Relaxed structures: Cmcm NiB(010) on Amm2 BaTiO3(100)

2 cells of NiB(010) on 1 of BaTiO3(100), with [101] along [011]; the film is strained by −2.5% and −4.0% in the plane and +3.1% along its normal. The learned potential PET-MAD placed the film on the substrate, for up to three pairs of terminations. DFT then relaxed up to 6 Å on each side of the interface, with the rest of the substrate held and the rest of the film rigid, and the same atoms of each slab alone.

The strained slab of Cmcm NiB(010) alone (12 B and 12 Ni atoms), relaxed in r2SCAN+rVV10:
24
Lattice="4.0134 0 0 0.0106 4.0134 0 0 0 23.04" pbc="T T F"
Ni 2.059 0.045 6.751
Ni 0.057 2.052 6.751
B 0.052 0.045 7.175
B 2.064 2.052 7.175
B 1.058 1.049 8.257
B 3.07 3.055 8.257
Ni 3.065 1.049 8.893
Ni 1.063 3.055 8.893
Ni 1.058 1.049 10.41
Ni 3.07 3.055 10.41
B 3.064 1.049 10.993
B 1.063 3.056 10.993
B 2.059 0.045 12.037
B 0.058 2.051 12.037
Ni 0.049 0.047 12.615
Ni 2.061 2.053 12.615
Ni 2.055 0.046 14.138
Ni 0.054 2.053 14.138
B 0.051 0.045 14.756
B 2.063 2.052 14.756
B 1.056 1.048 15.823
B 3.068 3.055 15.823
Ni 3.064 1.048 16.269
Ni 1.063 3.055 16.269

The interface (12 B, 5 Ba, 12 Ni, 15 O and 5 Ti atoms), relaxed in r2SCAN+rVV10:
49
Lattice="4.0134 0 0 0.0106 4.0134 0 0 0 44.8" pbc="T T F"
O 2.101 0.146 7.195
O 0.157 2.097 7.194
Ti 1.956 1.95 7.314
Ba 0.008 0.006 9.112
O 2.075 2.068 9.193
O 2.066 0.1 11.181
Ti 1.951 1.947 11.196
O 0.108 2.064 11.18
Ba 0.005 0.005 13.161
O 2.067 2.062 13.161
O 2.055 0.081 15.147
Ti 1.97 1.965 15.147
O 0.087 2.055 15.147
Ba 0.005 0.005 17.133
O 2.067 2.062 17.133
O 2.055 0.081 19.118
Ti 1.97 1.965 19.118
O 0.087 2.055 19.118
Ba 0.008 0.018 21.092
O 2.063 2.07 21.064
O 2.04 0.083 23.1
Ti 1.988 1.999 23.144
O 0.061 2.063 23.1
Ba 0.003 0.016 25.012
O 2.056 2.093 25.002
Ni 2.462 3.195 28.139
Ni 0.555 1.293 28.166
B 2.555 1.197 28.575
B 0.463 3.295 28.564
B 1.507 0.235 29.658
B 3.514 2.252 29.657
Ni 3.512 0.244 30.288
Ni 1.511 2.249 30.304
Ni 1.505 0.243 31.812
Ni 3.517 2.252 31.811
B 3.511 0.246 32.395
B 1.509 2.251 32.393
B 0.504 1.248 33.44
B 2.516 3.255 33.44
Ni 2.508 1.25 34.018
Ni 0.507 3.256 34.018
Ni 0.5 1.249 35.54
Ni 2.512 3.256 35.54
B 2.51 1.249 36.158
B 0.508 3.255 36.158
B 1.503 0.244 37.225
B 3.515 2.251 37.225
Ni 3.511 0.245 37.671
Ni 1.51 2.251 37.671
